Relaxed structures from a DFT study of a Mo vacancy near the interface of h-BN on monolayer MoS2

They can include metastable forms and reference structures, such as a clean host or a free molecule. Learned potentials proposed many of the starting structures, and made any amorphous part.

A periodic cell (B126Mo25N126S52, charge +3, net moment 1 μB), relaxed in r2SCAN+rVV10:
329
Lattice="11.4384 0 0 0 19.8119 0 0 0 16.3476" pbc="T T T"
S 1.519 0.615 1.51
S 9.873 1.373 1.507
S 6.792 2.142 1.509
S 3.729 2.9 1.511
S 0.642 3.629 1.499
S 8.988 4.394 1.496
S 5.929 5.199 1.515
S 2.849 5.942 1.514
S 11.187 6.63 1.537
S 8.143 7.496 1.515
S 5.052 8.246 1.512
S 10.194 9.853 1.54
S 7.152 10.574 1.544
S 4.132 11.316 1.532
S 9.389 12.854 1.535
S 6.321 13.613 1.526
S 3.245 14.36 1.538
S 0.179 15.121 1.522
S 8.536 15.892 1.52
S 5.459 16.645 1.518
S 2.385 17.397 1.518
S 10.749 18.159 1.512
S 7.668 18.923 1.51
S 4.592 19.674 1.512
S 1.035 12.053 1.555
S 1.602 8.903 2.132
Mo 11.196 0.117 3.07
Mo 8.113 0.88 3.068
Mo 5.037 1.634 3.07
Mo 1.969 2.385 3.069
Mo 10.316 3.146 3.065
Mo 7.234 3.919 3.067
Mo 4.17 4.674 3.074
Mo 1.093 5.374 3.072
Mo 9.439 6.147 3.059
Mo 6.384 6.978 3.077
Mo 3.409 7.645 3.103
Mo 8.517 9.324 3.053
Mo 5.409 10.021 3.105
Mo 2.435 10.927 3.121
Mo 10.664 11.598 3.135
Mo 7.627 12.356 3.092
Mo 4.574 13.099 3.098
Mo 1.478 13.852 3.096
Mo 9.856 14.638 3.082
Mo 6.775 15.385 3.082
Mo 3.704 16.139 3.082
Mo 0.622 16.896 3.077
Mo 8.987 17.665 3.072
Mo 5.91 18.416 3.073
Mo 2.833 19.17 3.073
S 1.707 8.918 4.218
S 11.189 6.7 4.529
S 1.517 0.619 4.632
S 9.872 1.377 4.628
S 6.795 2.144 4.626
S 3.729 2.895 4.631
S 0.636 3.629 4.637
S 8.993 4.403 4.628
S 5.935 5.192 4.63
S 8.165 7.499 4.609
S 10.233 9.879 4.636
S 7.192 10.556 4.637
S 3.248 14.377 4.646
S 0.172 15.138 4.647
S 8.537 15.905 4.638
S 5.461 16.655 4.64
S 2.383 17.406 4.636
S 10.747 18.166 4.633
S 7.669 18.928 4.631
S 4.593 19.678 4.631
S 2.849 5.919 4.654
S 5.074 8.226 4.682
S 4.154 11.33 4.689
S 1.047 12.083 4.681
S 9.371 12.898 4.657
S 6.327 13.624 4.655
N 6.325 0.604 7.949
B 7.415 6.264 7.946
B 4.963 6.736 7.936
B 2.512 7.207 7.942
N 6.325 7.208 7.921
B 0.059 7.68 7.935
N 3.873 7.68 7.924
N 1.423 8.152 7.899
B 9.048 8.151 7.941
B 6.598 8.624 7.93
N 10.41 8.623 7.934
B 4.147 9.095 7.924
N 7.959 9.096 7.934
B 1.694 9.568 7.911
N 5.508 9.568 7.933
N 3.057 10.04 7.912
B 10.681 10.039 7.93
N 0.605 10.511 7.918
N 9.592 10.983 7.95
B 0.877 11.927 7.946
N 0.606 17.114 7.931
B 0.878 18.53 7.935
N 2.24 19.002 7.942
B 9.865 19.002 7.946
N 11.227 19.474 7.939
B 4.963 0.133 7.958
N 8.776 0.133 7.951
B 2.512 0.605 7.963
B 0.061 1.077 7.976
N 3.873 1.077 7.958
N 1.423 1.55 7.988
B 9.049 1.548 7.97
B 6.598 2.019 7.952
N 10.411 2.021 7.995
B 4.146 2.492 7.97
N 7.96 2.491 7.966
B 1.695 2.964 8.014
N 5.508 2.963 7.952
N 3.056 3.436 8.001
B 10.683 3.435 8.018
N 0.606 3.908 8.034
B 8.232 3.906 7.978
B 5.78 4.378 7.953
N 9.594 4.378 8.005
B 3.329 4.85 7.989
N 7.143 4.849 7.954
B 0.878 5.321 8.006
N 4.69 5.322 7.954
N 2.239 5.794 7.994
B 9.864 5.792 7.982
N 11.227 6.265 7.972
N 8.777 6.736 7.955
B 8.23 10.511 7.96
B 5.781 10.984 7.983
B 3.33 11.456 7.964
N 7.142 11.455 7.997
N 4.691 11.926 8.007
N 2.24 12.398 7.962
B 9.864 12.4 7.976
B 7.414 12.871 8.037
N 11.226 12.87 7.957
B 4.964 13.342 8.048
N 8.775 13.342 8.02
B 2.513 13.814 7.992
B 0.06 14.286 7.965
N 3.874 14.284 8.038
N 1.423 14.756 7.966
B 9.047 14.757 8.014
N 10.409 15.228 7.971
B 4.146 15.7 8.03
N 7.958 15.7 8.037
B 1.696 16.172 7.961
N 3.057 16.642 7.984
B 10.681 16.643 7.951
B 8.23 17.115 7.996
B 5.78 17.586 8.009
N 9.592 17.586 7.954
B 3.329 18.058 7.968
N 7.141 18.057 7.991
N 4.691 18.529 7.976
B 7.414 19.473 7.961
N 6.325 13.813 8.072
B 6.597 15.228 8.062
N 5.507 16.171 8.051
N 5.013 0.066 11.247
B 8.826 0.066 11.246
N 2.562 0.537 11.246
B 6.375 0.538 11.246
N 0.111 1.009 11.245
B 3.924 1.009 11.246
B 1.473 1.481 11.245
N 9.098 1.481 11.244
N 6.647 1.953 11.244
B 10.46 1.953 11.244
N 4.196 2.425 11.245
B 8.009 2.425 11.244
N 1.745 2.896 11.245
B 5.558 2.896 11.245
B 3.107 3.368 11.246
N 10.732 3.368 11.244
B 0.656 3.84 11.245
N 8.281 3.84 11.245
N 5.83 4.312 11.246
B 9.643 4.311 11.245
N 3.379 4.784 11.248
B 7.192 4.783 11.247
N 0.928 5.255 11.247
B 4.741 5.255 11.249
B 2.29 5.727 11.249
N 9.915 5.727 11.248
N 7.464 6.199 11.25
B 11.277 6.199 11.249
N 0.928 18.463 11.25
B 4.741 18.462 11.25
B 2.29 18.934 11.249
N 9.915 18.935 11.248
N 7.464 19.407 11.247
B 11.277 19.406 11.248
N 5.013 6.67 11.252
B 8.826 6.67 11.251
N 2.562 7.142 11.254
B 6.375 7.142 11.253
N 0.111 7.614 11.253
B 3.924 7.614 11.256
B 1.473 8.086 11.256
N 9.098 8.085 11.254
N 6.647 8.557 11.258
B 10.46 8.557 11.255
N 4.196 9.029 11.26
B 8.009 9.029 11.258
N 1.745 9.501 11.26
B 5.558 9.501 11.261
B 3.107 9.972 11.262
N 10.732 9.972 11.26
B 0.655 10.444 11.262
N 8.281 10.444 11.262
N 5.83 10.915 11.264
B 9.643 10.916 11.262
N 3.378 11.387 11.266
B 7.192 11.387 11.264
N 0.927 11.859 11.264
B 4.741 11.859 11.265
B 2.289 12.331 11.265
N 9.915 12.331 11.263
N 7.464 12.802 11.264
B 11.276 12.802 11.264
N 5.012 13.274 11.265
B 8.825 13.274 11.263
N 2.561 13.745 11.264
B 6.375 13.745 11.263
N 0.11 14.217 11.262
B 3.923 14.217 11.263
B 1.472 14.689 11.261
N 9.098 14.689 11.26
N 6.647 15.161 11.26
B 10.459 15.161 11.259
N 4.196 15.633 11.259
B 8.009 15.632 11.258
N 1.745 16.104 11.257
B 5.558 16.104 11.257
B 3.106 16.575 11.256
N 10.732 16.576 11.255
B 0.655 17.047 11.254
N 8.281 17.048 11.254
N 5.83 17.52 11.252
B 9.643 17.519 11.252
N 3.379 17.991 11.251
B 7.192 17.991 11.251
B 4.96 0.133 14.535
N 8.773 0.133 14.538
B 2.509 0.605 14.53
N 6.322 0.604 14.541
B 0.059 1.077 14.514
N 3.871 1.077 14.534
N 1.42 1.55 14.502
B 9.046 1.548 14.516
B 6.595 2.019 14.536
N 10.408 2.021 14.49
B 4.143 2.492 14.521
N 7.957 2.491 14.52
B 1.692 2.963 14.476
N 5.505 2.963 14.538
N 3.053 3.436 14.491
B 10.68 3.435 14.468
N 0.603 3.908 14.454
B 8.229 3.906 14.508
B 5.777 4.378 14.54
N 9.591 4.378 14.48
B 3.326 4.849 14.509
N 7.139 4.849 14.538
B 0.876 5.32 14.488
N 4.687 5.321 14.546
N 2.236 5.794 14.51
B 9.86 5.792 14.507
N 11.224 6.265 14.522
N 8.773 6.736 14.54
B 5.778 10.983 14.549
N 7.139 11.455 14.531
N 4.688 11.926 14.534
B 7.41 12.87 14.493
B 4.961 13.342 14.486
N 8.772 13.342 14.51
B 2.51 13.814 14.539
N 6.322 13.813 14.456
N 3.871 14.284 14.491
B 9.044 14.757 14.508
B 6.594 15.228 14.456
N 10.406 15.228 14.548
B 4.144 15.699 14.485
N 7.955 15.7 14.477
N 5.505 16.17 14.46
N 3.054 16.642 14.524
B 8.227 17.114 14.508
B 5.777 17.585 14.493
N 9.589 17.587 14.548
B 3.326 18.058 14.533
N 7.138 18.057 14.507
N 4.688 18.529 14.521
B 9.862 19.002 14.548
B 7.411 19.473 14.531
B 7.411 6.264 14.552
B 4.96 6.735 14.572
B 2.509 7.207 14.57
N 6.322 7.208 14.588
B 0.057 7.681 14.571
N 3.87 7.68 14.592
N 1.419 8.151 14.614
B 9.045 8.151 14.565
B 6.595 8.623 14.586
N 10.407 8.623 14.578
B 4.143 9.095 14.601
N 7.956 9.095 14.582
B 1.691 9.568 14.615
N 5.505 9.568 14.593
N 3.054 10.039 14.619
B 10.678 10.039 14.591
N 0.602 10.511 14.612
B 8.228 10.511 14.561
N 9.589 10.983 14.57
B 3.327 11.455 14.575
B 0.874 11.927 14.59
N 2.237 12.398 14.578
B 9.861 12.399 14.552
N 11.223 12.87 14.576
B 0.058 14.286 14.561
N 1.42 14.756 14.557
B 1.693 16.172 14.552
B 10.679 16.644 14.558
N 0.603 17.115 14.575
B 0.875 18.531 14.563
N 2.237 19.002 14.554
N 11.224 19.475 14.555

A periodic cell (B126Mo25N126S52, charge +3, net moment 1 μB), relaxed in r2SCAN+rVV10:
329
Lattice="11.4384 0 0 0 19.8119 0 0 0 16.3476" pbc="T T T"
S 1.549 0.567 1.52
S 9.898 1.325 1.518
S 6.813 2.094 1.521
S 3.742 2.861 1.52
S 0.654 3.58 1.516
S 8.998 4.347 1.514
S 5.923 5.141 1.518
S 2.843 5.928 1.534
S 8.139 7.426 1.513
S 5.088 8.206 1.525
S 2.061 8.99 1.544
S 7.256 10.505 1.493
S 4.21 11.277 1.516
S 1.115 12.025 1.517
S 9.462 12.812 1.498
S 6.405 13.546 1.533
S 3.316 14.315 1.52
S 0.236 15.08 1.525
S 8.594 15.847 1.517
S 5.516 16.594 1.521
S 2.433 17.351 1.521
S 10.791 18.113 1.519
S 7.707 18.875 1.52
S 4.627 19.631 1.52
S 11.208 6.603 1.566
S 10.564 9.517 2.035
Mo 11.226 0.069 3.079
Mo 8.14 0.832 3.08
Mo 5.059 1.592 3.08
Mo 1.989 2.338 3.079
Mo 10.33 3.093 3.079
Mo 7.237 3.87 3.08
Mo 4.17 4.643 3.08
Mo 1.076 5.342 3.08
Mo 9.445 6.101 3.079
Mo 6.388 6.909 3.08
Mo 3.337 7.728 3.08
Mo 8.43 9.207 3.08
Mo 5.514 10 3.08
Mo 2.479 10.753 3.081
Mo 10.788 11.668 3.081
Mo 7.736 12.252 3.08
Mo 4.635 13.049 3.08
Mo 1.561 13.801 3.08
Mo 9.907 14.579 3.08
Mo 6.842 15.332 3.08
Mo 3.757 16.085 3.08
Mo 0.672 16.851 3.08
Mo 9.032 17.613 3.08
Mo 5.95 18.367 3.08
Mo 2.871 19.122 3.08
S 10.561 9.52 4.131
S 1.548 0.567 4.64
S 9.898 1.325 4.641
S 6.813 2.094 4.639
S 3.741 2.861 4.64
S 0.654 3.579 4.643
S 8.999 4.348 4.645
S 5.923 5.141 4.643
S 2.843 5.928 4.626
S 11.209 6.605 4.593
S 8.139 7.425 4.646
S 5.087 8.206 4.635
S 2.061 8.991 4.617
S 4.21 11.277 4.645
S 1.115 12.025 4.645
S 6.406 13.546 4.628
S 3.316 14.316 4.641
S 0.236 15.081 4.635
S 8.594 15.847 4.642
S 5.516 16.594 4.639
S 2.433 17.351 4.638
S 10.791 18.113 4.641
S 7.707 18.875 4.639
S 4.627 19.631 4.639
S 7.255 10.504 4.668
S 9.462 12.812 4.663
B 7.424 6.238 7.948
B 4.972 6.71 7.941
N 6.335 7.182 7.918
B 0.072 7.654 7.945
N 3.883 7.654 7.938
N 1.432 8.125 7.949
B 9.058 8.124 7.919
B 6.606 8.597 7.92
N 10.42 8.597 7.893
B 4.156 9.069 7.933
N 7.969 9.069 7.909
B 1.705 9.54 7.926
N 5.518 9.542 7.928
N 3.067 10.014 7.933
B 10.693 10.014 7.899
N 0.616 10.485 7.905
B 8.24 10.486 7.929
N 9.603 10.957 7.9
B 0.889 11.901 7.929
B 9.875 12.374 7.94
N 11.237 12.844 7.927
B 0.072 14.26 7.949
B 10.692 16.618 7.947
N 0.616 17.088 7.931
B 0.889 18.504 7.94
N 2.251 18.976 7.949
N 11.238 19.448 7.944
B 4.973 0.106 7.967
N 8.786 0.107 7.959
B 2.522 0.579 7.969
N 6.335 0.578 7.958
B 0.072 1.051 7.983
N 3.884 1.051 7.965
N 1.433 1.523 7.994
B 9.059 1.522 7.981
B 6.608 1.993 7.963
N 10.421 1.995 8.005
B 4.156 2.466 7.978
N 7.97 2.466 7.977
B 1.706 2.937 8.022
N 5.518 2.937 7.961
N 3.066 3.41 8.008
B 10.693 3.409 8.029
N 0.616 3.881 8.044
B 8.242 3.88 7.99
B 5.79 4.352 7.963
N 9.604 4.353 8.018
B 3.338 4.824 7.999
N 7.153 4.824 7.963
B 0.889 5.295 8.023
N 4.7 5.296 7.963
N 2.249 5.768 8.011
B 9.875 5.766 7.992
N 11.237 6.239 7.99
N 8.787 6.71 7.953
B 2.521 7.182 7.97
B 5.79 10.957 7.973
B 3.341 11.429 7.967
N 7.152 11.429 7.974
N 4.702 11.9 8.002
N 2.251 12.372 7.96
B 7.424 12.845 8.014
B 4.974 13.316 8.039
N 8.786 13.316 7.99
B 2.524 13.788 7.989
N 3.885 14.258 8.036
N 1.434 14.73 7.961
B 9.058 14.732 7.997
N 10.419 15.202 7.958
B 4.157 15.674 8.032
N 7.969 15.674 8.028
B 1.706 16.145 7.962
N 3.068 16.616 7.99
B 8.241 17.089 7.995
B 5.79 17.559 8.014
N 9.602 17.56 7.954
B 3.34 18.032 7.975
N 7.152 18.031 7.995
N 4.701 18.503 7.985
B 9.876 18.976 7.951
B 7.424 19.447 7.969
N 6.335 13.787 8.057
B 6.607 15.202 8.054
N 5.518 16.145 8.051
N 4.955 0.162 11.253
B 8.768 0.163 11.253
N 2.504 0.634 11.253
B 6.316 0.634 11.253
N 0.053 1.105 11.253
B 3.866 1.105 11.253
B 1.415 1.577 11.253
N 9.04 1.577 11.253
N 6.589 2.049 11.253
B 10.402 2.049 11.253
N 4.138 2.521 11.253
B 7.95 2.521 11.253
N 1.687 2.992 11.253
B 5.5 2.992 11.253
B 3.048 3.464 11.253
N 10.674 3.464 11.253
B 0.597 3.936 11.253
N 8.223 3.936 11.253
N 5.772 4.407 11.253
B 9.585 4.407 11.254
N 3.321 4.879 11.253
B 7.133 4.879 11.253
N 0.87 5.351 11.253
B 4.683 5.351 11.253
B 2.232 5.823 11.253
N 9.857 5.823 11.254
N 7.406 6.294 11.253
B 11.219 6.294 11.253
N 4.955 6.766 11.253
B 8.768 6.766 11.253
N 2.504 7.238 11.253
B 6.317 7.238 11.253
N 0.053 7.71 11.254
B 3.866 7.71 11.253
B 1.415 8.181 11.254
N 9.041 8.181 11.253
N 6.589 8.653 11.253
B 10.402 8.653 11.254
N 4.138 9.125 11.253
B 7.951 9.124 11.253
N 1.687 9.597 11.254
B 5.5 9.596 11.253
B 3.049 10.068 11.254
N 10.675 10.068 11.254
B 0.598 10.54 11.254
N 8.224 10.54 11.253
N 5.773 11.011 11.253
B 9.586 11.011 11.254
N 3.321 11.483 11.254
B 7.134 11.483 11.254
N 0.87 11.955 11.254
B 4.683 11.955 11.254
B 2.232 12.427 11.254
N 9.858 12.426 11.254
N 7.407 12.898 11.254
B 11.22 12.899 11.254
N 4.955 13.37 11.254
B 8.768 13.37 11.254
N 2.504 13.842 11.253
B 6.317 13.842 11.254
N 0.053 14.313 11.254
B 3.866 14.314 11.254
B 1.415 14.786 11.254
N 9.041 14.785 11.254
N 6.59 15.257 11.254
B 10.402 15.257 11.254
N 4.138 15.729 11.254
B 7.951 15.729 11.254
N 1.687 16.2 11.254
B 5.5 16.201 11.254
B 3.049 16.672 11.253
N 10.674 16.672 11.253
B 0.598 17.144 11.253
N 8.223 17.144 11.254
N 5.772 17.616 11.253
B 9.585 17.616 11.253
N 3.321 18.087 11.253
B 7.134 18.088 11.253
N 0.87 18.559 11.253
B 4.683 18.559 11.253
B 2.232 19.031 11.253
N 9.857 19.031 11.253
N 7.406 19.503 11.253
B 11.219 19.503 11.253
B 4.971 0.109 14.54
N 8.784 0.11 14.547
B 2.52 0.582 14.538
N 6.333 0.581 14.548
B 0.07 1.054 14.524
N 3.882 1.054 14.542
N 1.431 1.526 14.513
B 9.057 1.525 14.525
B 6.605 1.996 14.544
N 10.419 1.998 14.502
B 4.154 2.469 14.529
N 7.968 2.469 14.529
B 1.703 2.94 14.485
N 5.516 2.94 14.546
N 3.064 3.413 14.499
B 10.691 3.412 14.477
N 0.614 3.885 14.462
B 8.24 3.883 14.516
B 5.788 4.355 14.544
N 9.601 4.356 14.488
B 3.336 4.827 14.508
N 7.15 4.827 14.543
B 0.887 5.298 14.484
N 4.698 5.299 14.545
N 2.247 5.771 14.498
B 9.872 5.769 14.514
N 11.235 6.242 14.517
B 2.519 7.185 14.538
B 5.788 10.961 14.534
B 3.338 11.432 14.54
N 7.15 11.432 14.533
N 4.699 11.904 14.505
N 2.249 12.375 14.547
B 7.421 12.848 14.494
B 4.972 13.319 14.468
N 8.783 13.319 14.518
B 2.521 13.791 14.518
N 6.333 13.79 14.451
N 3.882 14.261 14.472
N 1.432 14.733 14.545
B 9.055 14.735 14.511
B 6.605 15.205 14.454
N 10.417 15.205 14.55
B 4.155 15.676 14.475
N 7.966 15.677 14.479
B 1.704 16.148 14.545
N 5.516 16.148 14.456
N 3.066 16.619 14.517
B 8.239 17.092 14.512
B 5.788 17.562 14.493
B 3.338 18.035 14.532
N 7.149 18.034 14.511
N 4.699 18.506 14.522
B 7.422 19.45 14.537
B 7.422 6.241 14.558
B 4.97 6.713 14.566
N 8.784 6.713 14.553
N 6.332 7.185 14.588
B 0.07 7.657 14.562
N 3.88 7.657 14.569
N 1.429 8.129 14.559
B 9.055 8.127 14.588
B 6.604 8.6 14.586
N 10.418 8.6 14.615
B 4.153 9.072 14.573
N 7.967 9.072 14.598
B 1.703 9.543 14.58
N 5.516 9.545 14.578
N 3.065 10.017 14.572
B 10.691 10.017 14.608
N 0.614 10.488 14.603
B 8.238 10.489 14.578
N 9.6 10.96 14.608
B 0.887 11.904 14.578
B 9.872 12.377 14.568
N 11.235 12.847 14.58
B 0.069 14.263 14.558
B 10.69 16.621 14.56
N 0.614 17.091 14.575
N 9.6 17.563 14.553
B 0.887 18.507 14.567
N 2.248 18.979 14.558
B 9.873 18.979 14.555
N 11.235 19.451 14.563

A periodic cell (B126Mo25N126S52, charge +4), relaxed in r2SCAN+rVV10:
329
Lattice="11.4384 0 0 0 19.8119 0 0 0 16.3476" pbc="T T T"
S 4.679 0.354 1.525
S 1.602 1.112 1.524
S 9.954 1.87 1.522
S 6.874 2.638 1.524
S 3.804 3.406 1.522
S 0.715 4.145 1.524
S 9.072 4.906 1.525
S 5.996 5.686 1.521
S 2.905 6.462 1.528
S 8.229 7.973 1.532
S 5.146 8.728 1.517
S 2.074 9.491 1.543
S 10.36 10.281 1.542
S 7.307 11.035 1.518
S 4.249 11.784 1.519
S 1.143 12.512 1.529
S 9.499 13.326 1.521
S 6.429 14.08 1.52
S 3.345 14.829 1.521
S 0.28 15.587 1.521
S 8.636 16.362 1.522
S 5.554 17.12 1.524
S 2.478 17.876 1.523
S 10.839 18.637 1.524
S 7.755 19.405 1.524
S 11.28 7.202 1.565
Mo 11.278 0.604 3.079
Mo 8.196 1.369 3.08
Mo 5.117 2.134 3.081
Mo 2.049 2.889 3.081
Mo 10.394 3.642 3.082
Mo 7.307 4.415 3.082
Mo 4.234 5.187 3.081
Mo 1.136 5.92 3.083
Mo 9.54 6.67 3.084
Mo 6.458 7.456 3.081
Mo 3.386 8.248 3.077
Mo 8.631 9.784 3.083
Mo 5.557 10.508 3.078
Mo 2.501 11.247 3.076
Mo 10.791 12.032 3.077
Mo 7.744 12.811 3.079
Mo 4.671 13.567 3.078
Mo 1.589 14.305 3.078
Mo 9.958 15.096 3.079
Mo 6.875 15.852 3.078
Mo 3.793 16.605 3.078
Mo 0.72 17.364 3.079
Mo 9.077 18.136 3.079
Mo 5.997 18.896 3.079
Mo 2.92 19.654 3.079
S 4.679 0.352 4.635
S 1.602 1.11 4.636
S 9.954 1.867 4.639
S 6.874 2.637 4.638
S 3.804 3.406 4.64
S 0.716 4.143 4.64
S 9.072 4.905 4.641
S 5.996 5.687 4.641
S 2.906 6.465 4.632
S 11.279 7.192 4.61
S 8.226 7.974 4.633
S 5.142 8.73 4.641
S 2.064 9.491 4.602
S 10.357 10.281 4.621
S 7.303 11.037 4.641
S 4.248 11.784 4.635
S 1.144 12.511 4.625
S 9.5 13.324 4.636
S 6.428 14.081 4.636
S 3.345 14.828 4.635
S 0.281 15.587 4.636
S 8.636 16.362 4.635
S 5.554 17.119 4.633
S 2.478 17.875 4.634
S 10.839 18.636 4.633
S 7.756 19.404 4.635
B 5.803 4.201 7.945
N 7.166 4.674 7.934
N 4.713 5.146 7.943
B 7.437 6.089 7.936
N 11.25 6.088 7.943
B 4.987 6.56 7.94
N 8.8 6.561 7.937
B 2.535 7.032 7.944
N 6.348 7.034 7.938
B 0.085 7.506 7.93
N 3.897 7.505 7.941
N 1.446 7.976 7.928
B 9.072 7.977 7.948
N 10.433 8.449 7.935
B 1.717 9.391 7.927
N 3.082 9.864 7.942
B 10.707 9.862 7.937
N 0.63 10.335 7.928
B 0.902 11.75 7.937
N 11.25 12.694 7.939
B 0.085 14.11 7.934
N 1.447 14.58 7.927
N 10.433 15.052 7.939
B 1.72 15.996 7.936
N 3.081 16.467 7.948
B 10.706 16.469 7.943
N 0.63 16.94 7.941
B 2.535 0.43 8.022
N 6.348 0.429 7.96
B 0.086 0.901 8.045
N 3.897 0.901 8.002
B 9.072 1.372 8.003
B 6.621 1.843 7.964
N 10.434 1.844 8.044
B 4.169 2.315 7.996
N 7.983 2.315 7.977
B 1.718 2.786 8.046
N 5.53 2.787 7.961
N 3.079 3.259 8.019
B 10.706 3.258 8.027
N 0.629 3.731 8.037
B 8.255 3.729 7.966
N 9.617 4.201 7.985
B 3.352 4.673 7.98
B 0.902 5.143 7.985
N 2.262 5.617 7.971
B 9.887 5.615 7.954
B 6.621 8.448 7.975
B 4.172 8.919 7.96
N 7.983 8.921 7.978
N 5.532 9.392 7.997
B 8.253 10.335 7.997
B 5.804 10.807 8.029
N 9.616 10.808 7.961
B 3.354 11.28 7.976
N 7.166 11.279 8.041
N 4.715 11.75 8.027
N 2.265 12.222 7.955
B 9.889 12.225 7.967
B 7.438 12.695 8.035
B 4.987 13.166 8.027
N 8.799 13.166 8.002
B 2.537 13.638 7.959
N 6.349 13.637 8.043
N 3.899 14.108 7.992
B 9.071 14.582 7.977
B 6.621 15.053 8.005
B 4.171 15.524 7.974
N 7.982 15.524 7.984
N 5.532 15.995 7.982
B 8.255 16.939 7.962
B 5.804 17.411 7.962
N 9.617 17.412 7.956
B 3.353 17.883 7.965
N 7.166 17.882 7.956
B 0.902 18.355 7.983
N 4.714 18.355 7.96
N 2.264 18.827 7.994
B 9.89 18.826 7.984
B 7.439 19.297 7.962
N 11.252 19.299 8.012
B 4.986 19.77 7.971
N 8.801 19.77 7.985
N 1.446 1.373 8.06
B 2.217 12.274 11.25
N 2.489 13.689 11.249
N 0.038 14.16 11.25
B 3.851 14.161 11.249
B 1.4 14.632 11.249
B 10.387 15.104 11.25
N 4.123 15.576 11.25
N 1.673 16.047 11.248
B 3.034 16.519 11.249
N 10.66 16.519 11.249
B 0.583 16.991 11.249
B 9.57 17.463 11.249
N 3.307 17.934 11.25
N 0.856 18.406 11.249
N 9.843 18.878 11.249
B 11.204 19.35 11.25
N 4.941 0.009 11.254
B 8.753 0.009 11.251
N 2.49 0.481 11.254
B 6.302 0.481 11.254
N 0.038 0.952 11.252
B 3.851 0.952 11.255
B 1.4 1.424 11.254
N 9.025 1.424 11.253
N 6.574 1.896 11.255
B 10.387 1.896 11.254
N 4.124 2.368 11.258
B 7.936 2.368 11.255
N 1.672 2.839 11.257
B 5.485 2.839 11.257
B 3.034 3.311 11.258
N 10.659 3.311 11.256
B 0.583 3.783 11.257
N 8.208 3.783 11.257
N 5.757 4.254 11.258
B 9.57 4.254 11.258
N 3.307 4.726 11.259
B 7.119 4.726 11.258
N 0.855 5.198 11.257
B 4.668 5.198 11.258
B 2.217 5.669 11.257
N 9.843 5.67 11.259
N 7.392 6.141 11.257
B 11.204 6.141 11.257
N 4.941 6.613 11.256
B 8.753 6.612 11.258
N 2.49 7.085 11.256
B 6.302 7.084 11.256
N 0.039 7.556 11.255
B 3.851 7.556 11.254
B 1.4 8.028 11.255
N 9.026 8.028 11.257
N 6.575 8.5 11.255
B 10.388 8.499 11.255
N 4.124 8.972 11.252
B 7.936 8.971 11.256
N 1.673 9.443 11.256
B 5.485 9.443 11.253
B 3.034 9.915 11.253
N 10.66 9.915 11.254
B 0.583 10.386 11.253
N 8.209 10.386 11.257
N 5.758 10.858 11.253
B 9.571 10.858 11.254
N 3.306 11.33 11.251
B 7.119 11.33 11.255
N 0.855 11.802 11.251
B 4.668 11.802 11.251
N 9.843 12.273 11.252
N 7.392 12.745 11.253
B 11.205 12.745 11.251
N 4.941 13.217 11.251
B 8.753 13.217 11.252
B 6.302 13.689 11.252
N 9.026 14.632 11.251
N 6.575 15.104 11.251
B 7.936 15.576 11.251
B 5.485 16.048 11.25
N 8.209 16.991 11.251
N 5.758 17.462 11.251
B 7.119 17.934 11.251
B 4.668 18.406 11.251
B 2.217 18.878 11.251
N 7.392 19.349 11.252
N 1.388 1.341 14.449
B 2.478 0.398 14.485
N 6.291 0.398 14.546
B 0.027 0.869 14.457
N 3.839 0.87 14.509
B 9.014 1.34 14.498
B 6.563 1.812 14.545
N 10.376 1.812 14.46
B 4.111 2.284 14.521
N 7.925 2.283 14.53
B 1.66 2.755 14.47
N 3.021 3.228 14.501
B 10.648 3.226 14.483
N 0.571 3.699 14.48
B 8.197 3.697 14.544
N 9.559 4.17 14.526
B 3.294 4.641 14.54
B 0.844 5.112 14.533
N 2.204 5.586 14.548
B 6.562 8.417 14.531
B 4.113 8.888 14.544
N 7.924 8.889 14.531
N 5.473 9.361 14.506
B 8.195 10.304 14.512
B 5.745 10.776 14.474
N 9.557 10.776 14.549
B 3.295 11.249 14.523
N 7.106 11.247 14.467
N 4.656 11.718 14.472
N 2.206 12.19 14.544
B 9.83 12.193 14.542
B 7.379 12.663 14.473
B 4.928 13.134 14.475
N 8.74 13.134 14.508
B 2.478 13.606 14.541
N 6.29 13.605 14.464
N 3.84 14.076 14.508
B 9.013 14.55 14.531
B 6.562 15.021 14.501
B 4.112 15.493 14.527
N 7.923 15.492 14.523
N 5.473 15.963 14.522
B 8.197 16.908 14.54
B 5.746 17.379 14.542
N 9.559 17.38 14.543
B 3.295 17.852 14.536
N 7.108 17.851 14.547
B 0.844 18.324 14.514
N 4.656 18.323 14.544
N 2.205 18.796 14.507
B 9.832 18.795 14.513
B 7.381 19.266 14.539
N 11.194 19.267 14.483
B 4.928 19.738 14.537
N 8.743 19.738 14.513
N 5.473 2.756 14.554
B 5.745 4.17 14.571
N 7.108 4.642 14.579
N 4.655 5.114 14.575
B 9.829 5.584 14.559
B 7.379 6.057 14.576
N 11.192 6.057 14.573
B 4.928 6.529 14.571
N 8.741 6.53 14.576
B 2.477 7.001 14.569
N 6.29 7.002 14.569
B 0.026 7.475 14.584
N 3.839 7.474 14.568
N 1.387 7.945 14.583
B 9.014 7.945 14.563
N 10.375 8.417 14.578
B 1.658 9.36 14.578
N 3.023 9.832 14.559
B 10.649 9.831 14.572
N 0.571 10.304 14.577
B 0.843 11.719 14.566
N 11.192 12.662 14.568
B 0.027 14.078 14.571
N 1.389 14.549 14.573
N 10.374 15.021 14.566
B 1.661 15.965 14.563
N 3.023 16.436 14.551
B 10.648 16.437 14.557
N 0.572 16.909 14.556
